Relaxed structures from a DFT study of OCH3 adsorbed on hydroxylated α-Al2O3(0001), with 15.3 bridging OH per nm²

They can include metastable forms and reference structures, such as a clean host or a free molecule. Learned potentials proposed many of the starting structures, and made any amorphous part.

The free adsorbate (1 C, 3 H and 1 O atoms, net moment 1 μB), relaxed in r2SCAN+rVV10:
5
pbc="F F F"
C -0.036 0.04 0.01
O 1.256 -0.139 0.38
H -0.739 0.043 0.856
H -0.294 -0.851 -0.596
H -0.188 0.907 -0.649

A slab (49 Al, 1 C, 24 H and 85 O atoms, net moment 1 μB), relaxed in r2SCAN+rVV10 with the first 35 atoms held:
159
Lattice="12.5758 0 0 -6.2879 10.891 0 0 0 24" pbc="T T F"
Al 0.001 0 5
Al 8.085 1.556 5
Al 3.594 3.112 5
Al -0.897 4.668 5
Al 7.187 6.224 5
Al 2.696 7.78 5
Al -1.796 9.335 5
O 11.002 0.59 5.137
O 1.299 1.069 5.137
O 3.871 1.453 5.137
O 6.511 2.146 5.137
O 9.383 2.625 5.137
O -0.621 3.009 5.137
O 2.019 3.702 5.137
O 4.892 4.181 5.137
O 7.464 4.565 5.137
O -2.472 5.258 5.137
O 0.401 5.737 5.137
O 2.972 6.121 5.137
O 5.612 6.814 5.137
O -4.091 7.293 5.137
O -1.519 7.677 5.137
O 1.121 8.369 5.137
O 3.994 8.848 5.137
O 6.565 9.233 5.137
O -3.37 9.925 5.137
O -0.498 10.404 5.137
O 2.074 10.789 5.137
Al 5.391 1.038 6.002
Al 0.899 2.594 6.002
Al 8.984 4.149 6.002
Al 4.492 5.705 6.002
Al 0.001 7.261 6.002
Al -4.49 8.817 6.002
Al 3.594 10.373 6.002
Al 2.695 0.518 6.28
Al 10.78 2.075 6.282
Al 6.291 3.631 6.281
Al 1.795 5.189 6.28
Al -2.693 6.742 6.281
Al 5.391 8.298 6.281
Al 0.899 9.855 6.281
O 4.273 0.068 7.281
O 6.788 0.56 7.278
O 9.598 0.932 7.28
O -0.216 1.62 7.281
O 2.295 2.116 7.279
O 5.105 2.489 7.279
O 7.87 3.176 7.281
O 10.385 3.669 7.28
O 0.614 4.044 7.28
O 3.377 4.734 7.279
O 5.892 5.226 7.277
O 8.702 5.598 7.279
O -1.115 6.291 7.279
O 1.4 6.784 7.277
O 4.21 7.156 7.279
O 6.972 7.842 7.282
O -3.093 8.339 7.277
O -0.284 8.715 7.278
O 2.48 9.401 7.28
O 4.993 9.893 7.278
O -4.776 10.268 7.279
Al 3.592 3.113 8.14
Al -6.288 10.889 8.148
Al 8.086 1.554 8.152
Al -0.898 4.671 8.158
Al 7.192 6.217 8.153
Al 2.696 7.78 8.153
Al -1.796 9.336 8.152
Al 5.385 1.04 8.613
Al 0.896 2.595 8.609
Al 8.987 4.146 8.616
Al 4.493 5.707 8.607
Al -0.003 7.269 8.611
Al -4.491 8.81 8.611
Al 3.588 10.371 8.612
O 8.359 0.121 9.464
O 11.184 0.47 9.47
O 1.104 0.965 9.473
O 3.852 1.679 9.461
O 6.695 2.035 9.466
O 9.203 2.518 9.471
O -0.612 3.219 9.476
O 2.201 3.603 9.471
O 4.711 4.072 9.459
O 7.466 4.783 9.466
O -2.278 5.134 9.471
O 0.211 5.635 9.455
O 2.975 6.351 9.457
O 5.801 6.692 9.468
O 8.305 7.181 9.467
O -1.521 7.906 9.462
O 1.306 8.267 9.464
O 3.811 8.742 9.468
O 6.562 9.445 9.463
O -3.193 9.815 9.465
O -0.69 10.305 9.466
Al 2.683 0.519 10.386
Al 10.787 2.067 10.395
Al 6.295 3.625 10.399
Al 1.791 5.225 10.376
Al -2.678 6.733 10.388
Al 5.393 8.275 10.387
Al 0.894 9.857 10.392
Al 8.068 1.576 10.722
Al 3.587 3.134 10.692
Al -0.886 4.673 10.74
Al 7.178 6.233 10.726
Al 2.679 7.816 10.73
Al -1.829 9.366 10.724
Al 6.25 10.867 10.716
O 4.04 0.006 11.614
O 6.933 0.454 11.605
O 9.607 1.097 11.571
O 2.391 2.069 11.617
O 5.104 2.654 11.552
O 7.667 3.095 11.629
O -2.006 3.54 11.623
O 0.668 4.331 11.632
O 3.213 4.684 11.593
O 6.04 5.109 11.606
H 3.968 5.303 11.61
O 8.72 5.755 11.567
O -1.31 6.206 11.613
O 1.525 6.701 11.563
H -0.553 6.815 11.643
O 4.215 7.306 11.566
O 6.771 7.753 11.628
O -2.944 8.221 11.609
H 7.529 8.361 11.649
O -0.289 8.899 11.574
O 2.271 9.332 11.631
O 5.133 9.744 11.609
O -4.771 10.447 11.565
H 4.789 0.624 11.657
O -0.439 1.476 11.659
H 0.407 1.937 11.698
H 8.412 3.719 11.653
H 3.015 9.956 11.655
H 1.073 3.47 11.778
H 7.303 0.181 12.448
H 6.393 4.809 12.447
H 1.716 6.367 12.44
H -2.551 7.941 12.439
H 5.525 9.472 12.442
H 9.766 1.363 12.477
H 2.759 1.854 12.491
H 5.231 2.747 12.498
H -1.616 3.284 12.462
H 8.894 5.998 12.476
H 4.38 7.559 12.473
H -0.126 9.156 12.48
H -4.569 10.652 12.477
H 3.032 4.209 13.32
O 3.662 2.51 14.086
C 3.017 3.658 14.329
H 1.941 3.543 14.54
H 3.52 4.322 15.049

A slab (49 Al, 1 C, 24 H and 85 O atoms, net moment 1 μB), relaxed in r2SCAN+rVV10 with the first 35 atoms held:
159
Lattice="12.5758 0 0 -6.2879 10.891 0 0 0 24" pbc="T T F"
Al 0.001 0 5
Al 8.085 1.556 5
Al 3.594 3.112 5
Al -0.897 4.668 5
Al 7.187 6.224 5
Al 2.696 7.78 5
Al -1.796 9.335 5
O 11.002 0.59 5.137
O 1.299 1.069 5.137
O 3.871 1.453 5.137
O 6.511 2.146 5.137
O 9.383 2.625 5.137
O -0.621 3.009 5.137
O 2.019 3.702 5.137
O 4.892 4.181 5.137
O 7.464 4.565 5.137
O -2.472 5.258 5.137
O 0.401 5.737 5.137
O 2.972 6.121 5.137
O 5.612 6.814 5.137
O -4.091 7.293 5.137
O -1.519 7.677 5.137
O 1.121 8.369 5.137
O 3.994 8.848 5.137
O 6.565 9.233 5.137
O -3.37 9.925 5.137
O -0.498 10.404 5.137
O 2.074 10.789 5.137
Al 5.391 1.038 6.002
Al 0.899 2.594 6.002
Al 8.984 4.149 6.002
Al 4.492 5.705 6.002
Al 0.001 7.261 6.002
Al -4.49 8.817 6.002
Al 3.594 10.373 6.002
Al 2.695 0.518 6.28
Al 10.78 2.075 6.28
Al 6.289 3.632 6.28
Al 1.797 5.188 6.281
Al -2.694 6.743 6.282
Al 5.39 8.298 6.281
Al 0.899 9.854 6.281
O 4.274 0.065 7.282
O 6.787 0.558 7.277
O 9.597 0.933 7.277
O -0.216 1.623 7.279
O 2.298 2.113 7.278
O 5.104 2.487 7.28
O 7.87 3.178 7.279
O 10.385 3.674 7.278
O 0.617 4.046 7.277
O 3.379 4.732 7.282
O 5.891 5.224 7.28
O 8.701 5.601 7.279
O -1.114 6.292 7.282
O 1.399 6.785 7.278
O 4.208 7.155 7.279
O 6.97 7.843 7.281
O -3.093 8.338 7.28
O -0.285 8.716 7.282
O 2.478 9.401 7.28
O 4.991 9.894 7.276
O -4.775 10.267 7.278
Al 8.085 1.554 8.146
Al 6.287 10.889 8.149
Al 3.591 3.109 8.151
Al -0.892 4.671 8.152
Al 7.188 6.221 8.153
Al 2.697 7.778 8.154
Al -1.798 9.334 8.155
Al 5.385 1.039 8.605
Al 0.897 2.596 8.608
Al 8.989 4.154 8.609
Al 4.488 5.703 8.613
Al 0 7.268 8.617
Al -4.498 8.814 8.613
Al 3.59 10.371 8.611
O 8.364 0.124 9.463
O 11.186 0.479 9.462
O 1.103 0.961 9.459
O 3.864 1.665 9.473
O 6.7 2.039 9.457
O 9.213 2.522 9.459
O -0.615 3.239 9.461
O 2.208 3.589 9.463
O 4.71 4.064 9.47
O 7.467 4.789 9.46
O -2.285 5.15 9.47
O 0.218 5.635 9.467
O 2.971 6.344 9.464
O 5.795 6.694 9.47
O 8.297 7.187 9.47
O -1.516 7.908 9.473
O 1.3 8.265 9.473
O 3.807 8.741 9.462
O 6.556 9.451 9.461
O -3.191 9.811 9.468
O -0.693 10.314 9.48
Al 2.661 0.505 10.38
Al 10.801 2.083 10.384
Al 6.304 3.625 10.371
Al 1.806 5.185 10.391
Al -2.694 6.745 10.392
Al 5.385 8.29 10.388
Al 0.897 9.869 10.41
Al 12.532 0.013 10.722
Al 8.12 1.575 10.71
Al 3.578 3.119 10.719
Al -0.913 4.698 10.725
Al 7.16 6.234 10.728
Al 2.667 7.812 10.725
Al -1.818 9.363 10.73
O 6.975 0.486 11.627
H 6.17 1.021 11.565
O 9.641 1.095 11.552
O -0.413 1.546 11.622
O 2.425 2.003 11.588
H 0.352 2.146 11.634
O 5.126 2.588 11.581
O 7.678 3.097 11.601
O -2.036 3.56 11.607
H 8.415 3.73 11.634
O 0.626 4.217 11.569
O 3.183 4.637 11.627
O 6.029 5.084 11.597
O 8.704 5.764 11.571
O -1.319 6.216 11.631
O 1.55 6.667 11.606
O 4.206 7.321 11.568
O 6.755 7.754 11.631
O -2.944 8.224 11.611
O -0.285 8.928 11.601
O 2.26 9.334 11.614
O 5.129 9.77 11.611
O -4.8 10.421 11.558
H 3.933 5.255 11.655
H -0.567 6.831 11.667
H 7.508 8.37 11.651
H 2.998 9.961 11.673
O -2.306 10.851 11.661
H 4.569 0.713 11.776
H -1.642 3.267 12.432
H 1.929 6.404 12.448
H -2.545 7.947 12.439
H 5.532 9.488 12.436
H 9.794 1.293 12.475
H 2.705 1.78 12.478
H 5.285 2.871 12.497
H 0.793 4.477 12.475
H 6.359 4.803 12.454
H 8.868 6.021 12.477
H 4.373 7.582 12.474
H -0.084 9.297 12.463
H -4.593 10.641 12.465
H 6.995 1.168 13.577
H 7.774 2.558 14.228
O 5.732 2.527 14.269
C 6.913 1.899 14.429
H 7.003 1.348 15.374

A slab (49 Al, 1 C, 24 H and 85 O atoms, net moment 1 μB), relaxed in r2SCAN+rVV10 with the first 35 atoms held:
159
Lattice="12.5758 0 0 -6.2879 10.891 0 0 0 24" pbc="T T F"
Al 0.001 0 5
Al 8.085 1.556 5
Al 3.594 3.112 5
Al -0.897 4.668 5
Al 7.187 6.224 5
Al 2.696 7.78 5
Al -1.796 9.335 5
O 11.002 0.59 5.137
O 1.299 1.069 5.137
O 3.871 1.453 5.137
O 6.511 2.146 5.137
O 9.383 2.625 5.137
O -0.621 3.009 5.137
O 2.019 3.702 5.137
O 4.892 4.181 5.137
O 7.464 4.565 5.137
O -2.472 5.258 5.137
O 0.401 5.737 5.137
O 2.972 6.121 5.137
O 5.612 6.814 5.137
O -4.091 7.293 5.137
O -1.519 7.677 5.137
O 1.121 8.369 5.137
O 3.994 8.848 5.137
O 6.565 9.233 5.137
O -3.37 9.925 5.137
O -0.498 10.404 5.137
O 2.074 10.789 5.137
Al 5.391 1.038 6.002
Al 0.899 2.594 6.002
Al 8.984 4.149 6.002
Al 4.492 5.705 6.002
Al 0.001 7.261 6.002
Al -4.49 8.817 6.002
Al 3.594 10.373 6.002
Al 2.696 0.519 6.281
Al 10.78 2.075 6.281
Al 6.288 3.631 6.28
Al 1.797 5.187 6.281
Al -2.694 6.743 6.281
Al 5.39 8.299 6.281
Al 0.898 9.854 6.281
O 4.275 0.066 7.28
O 6.788 0.56 7.278
O 9.598 0.934 7.279
O -0.216 1.621 7.281
O 2.298 2.115 7.278
O 5.107 2.49 7.278
O 7.869 3.178 7.28
O 10.382 3.671 7.279
O 0.615 4.044 7.279
O 3.377 4.733 7.28
O 5.891 5.227 7.279
O 8.699 5.6 7.28
O -1.115 6.288 7.281
O 1.399 6.782 7.278
O 4.208 7.156 7.279
O 6.97 7.845 7.281
O -3.092 8.338 7.278
O -0.284 8.711 7.278
O 2.479 9.401 7.28
O 4.992 9.894 7.277
O -4.775 10.268 7.279
Al 8.085 1.555 8.146
Al 3.595 3.11 8.149
Al -0.896 4.667 8.152
Al 7.187 6.223 8.15
Al 2.694 7.779 8.152
Al -1.794 9.335 8.152
Al -6.287 10.889 8.151
Al 5.389 1.036 8.614
Al 0.896 2.593 8.611
Al 8.982 4.15 8.61
Al 4.488 5.708 8.61
Al -0.002 7.263 8.613
Al -4.493 8.818 8.612
Al 3.59 10.373 8.612
O 8.356 0.12 9.459
O 11.188 0.477 9.466
O 1.113 0.964 9.467
O 3.871 1.679 9.464
O 6.696 2.043 9.466
O 9.197 2.519 9.468
O -0.623 3.232 9.464
O 2.203 3.59 9.467
O 4.704 4.078 9.465
O 7.463 4.786 9.468
O -2.29 5.144 9.47
O 0.213 5.631 9.466
O 2.97 6.344 9.463
O 5.797 6.701 9.468
O 8.299 7.187 9.466
O -1.521 7.899 9.465
O 1.303 8.257 9.468
O 3.808 8.743 9.464
O 6.564 9.455 9.464
O -3.187 9.812 9.467
O -0.686 10.296 9.463
Al 2.698 0.517 10.388
Al 10.784 2.072 10.386
Al 6.282 3.633 10.381
Al 1.797 5.186 10.388
Al -2.691 6.741 10.388
Al 5.39 8.297 10.388
Al 0.896 9.85 10.402
Al 12.556 0.019 10.723
Al 8.068 1.559 10.711
Al 3.568 3.131 10.72
Al -0.92 4.688 10.724
Al 7.167 6.247 10.72
Al 2.672 7.801 10.722
Al -1.819 9.356 10.724
O 6.925 0.453 11.577
O 9.61 1.094 11.555
O -0.422 1.541 11.629
O 2.449 1.999 11.612
O 5.114 2.667 11.576
O 7.683 3.1 11.627
O -2.047 3.554 11.612
H 8.441 3.714 11.637
O 0.62 4.209 11.568
O 3.17 4.653 11.627
O 6.04 5.112 11.605
H 3.917 5.274 11.647
O 8.704 5.764 11.573
O -1.322 6.208 11.629
O 1.545 6.666 11.605
O 4.213 7.323 11.569
O 6.764 7.764 11.629
O -2.945 8.221 11.61
H 7.516 8.381 11.65
O -0.282 8.884 11.579
O 2.267 9.315 11.624
O 5.144 9.778 11.613
O -4.767 10.434 11.568
O -2.221 10.878 11.624
H 4.825 0.594 11.653
H 0.332 2.154 11.653
H -0.57 6.825 11.654
H 3.007 9.943 11.661
H 2.847 1.709 12.436
H -1.649 3.26 12.435
H 6.415 4.855 12.449
H 1.927 6.393 12.442
H -2.546 7.947 12.439
H 5.545 9.491 12.436
H 7.135 0.252 12.497
H 9.802 1.274 12.473
H 5.222 2.948 12.484
H 0.792 4.465 12.474
H 8.87 6.05 12.471
H 4.369 7.597 12.472
H -0.109 9.151 12.483
H -4.593 10.685 12.474
H 7.545 2.51 13.432
O 6.808 0.898 14.309
C 7.556 2.004 14.449
H 8.627 1.797 14.621
H 7.166 2.729 15.18

A slab (49 Al, 1 C, 24 H and 85 O atoms, net moment 1 μB), relaxed in r2SCAN+rVV10 with the first 35 atoms held:
159
Lattice="12.5758 0 0 -6.2879 10.891 0 0 0 24" pbc="T T F"
Al 0.001 0 5
Al 8.085 1.556 5
Al 3.594 3.112 5
Al -0.897 4.668 5
Al 7.187 6.224 5
Al 2.696 7.78 5
Al -1.796 9.335 5
O 11.002 0.59 5.137
O 1.299 1.069 5.137
O 3.871 1.453 5.137
O 6.511 2.146 5.137
O 9.383 2.625 5.137
O -0.621 3.009 5.137
O 2.019 3.702 5.137
O 4.892 4.181 5.137
O 7.464 4.565 5.137
O -2.472 5.258 5.137
O 0.401 5.737 5.137
O 2.972 6.121 5.137
O 5.612 6.814 5.137
O -4.091 7.293 5.137
O -1.519 7.677 5.137
O 1.121 8.369 5.137
O 3.994 8.848 5.137
O 6.565 9.233 5.137
O -3.37 9.925 5.137
O -0.498 10.404 5.137
O 2.074 10.789 5.137
Al 5.391 1.038 6.002
Al 0.899 2.594 6.002
Al 8.984 4.149 6.002
Al 4.492 5.705 6.002
Al 0.001 7.261 6.002
Al -4.49 8.817 6.002
Al 3.594 10.373 6.002
Al 2.695 0.519 6.28
Al 10.78 2.075 6.281
Al 6.289 3.632 6.281
Al 1.797 5.187 6.281
Al -2.694 6.742 6.281
Al 5.391 8.298 6.281
Al 0.899 9.854 6.28
O 4.276 0.066 7.281
O 6.789 0.559 7.279
O 9.598 0.933 7.279
O -0.216 1.621 7.28
O 2.298 2.115 7.279
O 5.106 2.488 7.28
O 7.868 3.177 7.281
O 10.382 3.67 7.278
O 0.615 4.045 7.279
O 3.377 4.733 7.281
O 5.891 5.227 7.278
O 8.699 5.6 7.278
O -1.114 6.289 7.28
O 1.399 6.782 7.277
O 4.208 7.156 7.279
O 6.97 7.845 7.28
O -3.093 8.339 7.278
O -0.283 8.713 7.279
O 2.479 9.401 7.28
O 4.992 9.894 7.278
O -4.774 10.269 7.279
Al -1.795 9.334 8.147
Al -6.286 10.889 8.149
Al 8.087 1.555 8.152
Al 3.594 3.111 8.15
Al -0.898 4.667 8.152
Al 7.189 6.223 8.152
Al 2.696 7.777 8.151
Al 5.388 1.038 8.61
Al 0.895 2.596 8.61
Al 8.981 4.151 8.613
Al 4.49 5.706 8.612
Al -0.003 7.261 8.612
Al -4.492 8.816 8.614
Al 3.591 10.373 8.611
O 8.36 0.12 9.464
O 11.186 0.478 9.467
O 1.111 0.966 9.465
O 3.87 1.674 9.468
O 6.693 2.032 9.47
O 9.196 2.519 9.466
O -0.623 3.232 9.463
O 2.204 3.589 9.468
O 4.706 4.075 9.466
O 7.462 4.787 9.465
O -2.29 5.145 9.468
O 0.215 5.631 9.464
O 2.971 6.343 9.464
O 5.796 6.701 9.467
O 8.297 7.184 9.463
O -1.525 7.899 9.459
O 1.307 8.256 9.465
O 3.808 8.744 9.467
O 6.566 9.458 9.464
O -3.185 9.822 9.467
O -0.684 10.299 9.469
Al 2.689 0.52 10.381
Al 10.78 2.074 10.388
Al 6.292 3.629 10.388
Al 1.797 5.185 10.388
Al -2.696 6.739 10.402
Al 5.393 8.296 10.388
Al 0.904 9.852 10.385
Al 12.552 0.019 10.72
Al 8.063 1.576 10.724
Al 3.574 3.135 10.72
Al -0.921 4.689 10.721
Al 7.165 6.244 10.724
Al 2.675 7.798 10.723
Al -1.813 9.338 10.711
O 6.936 0.442 11.612
H 4.849 0.602 11.637
O 9.603 1.097 11.568
O -0.423 1.541 11.627
O 2.448 2 11.605
H 0.324 2.162 11.647
O 5.111 2.652 11.574
O 7.661 3.096 11.629
O -2.048 3.554 11.605
O 0.62 4.211 11.569
O 3.172 4.653 11.629
O 6.038 5.109 11.61
H 3.924 5.269 11.65
O 8.701 5.772 11.579
O -1.326 6.203 11.624
O 1.551 6.666 11.613
O 4.216 7.322 11.568
O 6.762 7.766 11.624
O -2.954 8.232 11.579
O -0.27 8.872 11.553
O 2.272 9.32 11.629
O 5.144 9.778 11.612
O -4.767 10.446 11.576
O -2.197 10.879 11.629
H 8.413 3.713 11.654
H -0.586 6.831 11.659
H 7.521 8.373 11.653
H 3.027 9.933 11.653
H 7.333 0.148 12.435
H 2.824 1.741 12.449
H -1.666 3.281 12.442
H 6.437 4.835 12.439
H 1.953 6.378 12.436
H 5.543 9.489 12.436
H 9.774 1.353 12.474
H 5.277 2.938 12.472
H 0.776 4.485 12.472
H 8.874 6.04 12.482
H 4.39 7.574 12.474
H -2.734 8.026 12.496
H -0.072 9.046 12.471
H -4.657 10.729 12.484
H -2.297 10.276 13.442
O -3.011 8.652 14.317
C -2.264 9.759 14.453
H -1.189 9.553 14.601
H -2.639 10.475 15.2

A slab (49 Al, 1 C, 24 H and 85 O atoms, net moment 1 μB), relaxed in r2SCAN+rVV10 with the first 35 atoms held:
159
Lattice="12.5758 0 0 -6.2879 10.891 0 0 0 24" pbc="T T F"
Al 0.001 0 5
Al 8.085 1.556 5
Al 3.594 3.112 5
Al -0.897 4.668 5
Al 7.187 6.224 5
Al 2.696 7.78 5
Al -1.796 9.335 5
O 11.002 0.59 5.137
O 1.299 1.069 5.137
O 3.871 1.453 5.137
O 6.511 2.146 5.137
O 9.383 2.625 5.137
O -0.621 3.009 5.137
O 2.019 3.702 5.137
O 4.892 4.181 5.137
O 7.464 4.565 5.137
O -2.472 5.258 5.137
O 0.401 5.737 5.137
O 2.972 6.121 5.137
O 5.612 6.814 5.137
O -4.091 7.293 5.137
O -1.519 7.677 5.137
O 1.121 8.369 5.137
O 3.994 8.848 5.137
O 6.565 9.233 5.137
O -3.37 9.925 5.137
O -0.498 10.404 5.137
O 2.074 10.789 5.137
Al 5.391 1.038 6.002
Al 0.899 2.594 6.002
Al 8.984 4.149 6.002
Al 4.492 5.705 6.002
Al 0.001 7.261 6.002
Al -4.49 8.817 6.002
Al 3.594 10.373 6.002
Al 2.696 0.52 6.281
Al 10.78 2.075 6.281
Al 6.288 3.631 6.281
Al 1.798 5.187 6.281
Al -2.694 6.742 6.281
Al 5.39 8.299 6.28
Al 0.899 9.854 6.281
O 4.275 0.065 7.281
O 6.789 0.559 7.278
O 9.598 0.933 7.279
O -0.216 1.621 7.28
O 2.298 2.115 7.278
O 5.106 2.488 7.278
O 7.868 3.177 7.28
O 10.382 3.671 7.277
O 0.615 4.045 7.279
O 3.377 4.734 7.28
O 5.89 5.228 7.278
O 8.7 5.601 7.279
O -1.114 6.289 7.281
O 1.399 6.782 7.278
O 4.208 7.157 7.279
O 6.971 7.846 7.28
O -3.092 8.338 7.279
O -0.283 8.712 7.279
O 2.479 9.4 7.28
O 4.993 9.894 7.279
O -4.775 10.268 7.28
Al 0.001 0 8.15
Al 7.187 6.222 8.146
Al 2.696 7.778 8.149
Al 8.084 1.555 8.152
Al 3.596 3.111 8.152
Al -0.897 4.666 8.151
Al -1.794 9.334 8.152
Al 5.387 1.039 8.613
Al 0.897 2.595 8.612
Al 8.98 4.149 8.612
Al 4.49 5.704 8.614
Al -0.002 7.261 8.611
Al -4.493 8.817 8.61
Al 3.589 10.376 8.61
O 8.36 0.121 9.463
O 11.187 0.478 9.467
O 1.113 0.963 9.466
O 3.869 1.675 9.465
O 6.693 2.034 9.468
O 9.198 2.52 9.464
O -0.622 3.231 9.464
O 2.202 3.589 9.467
O 4.704 4.072 9.463
O 7.458 4.787 9.459
O -2.286 5.145 9.466
O 0.215 5.632 9.467
O 2.972 6.346 9.464
O 5.797 6.71 9.466
O 8.298 7.187 9.468
O -1.521 7.899 9.464
O 1.304 8.257 9.467
O 3.806 8.746 9.465
O 6.565 9.453 9.468
O -3.188 9.811 9.47
O -0.685 10.298 9.466
Al 2.698 0.518 10.388
Al 10.779 2.074 10.387
Al 6.286 3.627 10.402
Al 1.8 5.185 10.388
Al -2.69 6.74 10.385
Al 5.383 8.3 10.381
Al 0.899 9.853 10.388
Al 12.557 0.023 10.72
Al 8.062 1.577 10.721
Al 3.571 3.132 10.724
Al -0.918 4.686 10.723
Al 7.17 6.227 10.711
Al 2.67 7.799 10.72
Al -1.818 9.355 10.724
O 6.935 0.443 11.605
O 9.603 1.099 11.569
O -0.422 1.541 11.629
O 2.445 1.997 11.61
H 0.33 2.157 11.65
O 5.107 2.661 11.579
O 7.657 3.092 11.624
O -2.042 3.555 11.613
O 0.623 4.21 11.568
O 3.168 4.654 11.624
O 6.027 5.121 11.577
O 8.712 5.761 11.554
O -1.321 6.208 11.629
O 1.551 6.667 11.612
O 4.216 7.335 11.576
O 6.785 7.768 11.628
O -2.945 8.221 11.612
H 7.543 8.382 11.636
O -0.278 8.876 11.568
O 2.272 9.32 11.627
O 5.142 9.78 11.605
H 3.019 9.942 11.647
O -4.77 10.432 11.573
O -2.22 10.876 11.629
H 4.82 0.601 11.654
H 8.397 3.72 11.66
H 3.928 5.262 11.653
H -0.566 6.822 11.653
H 7.317 0.169 12.441
H 2.844 1.724 12.439
H -1.641 3.267 12.436
H 1.949 6.377 12.436
H -2.547 7.927 12.434
H 5.518 9.522 12.449
H 9.759 1.373 12.472
H 5.28 2.929 12.482
H 0.796 4.462 12.474
H 6.241 4.918 12.496
H 8.905 5.94 12.473
H 4.325 7.617 12.484
H -0.107 9.132 12.474
H -4.604 10.718 12.471
H 6.67 7.174 13.437
O 5.943 5.557 14.313
C 6.695 6.661 14.45
H 7.768 6.45 14.608
H 6.315 7.381 15.192
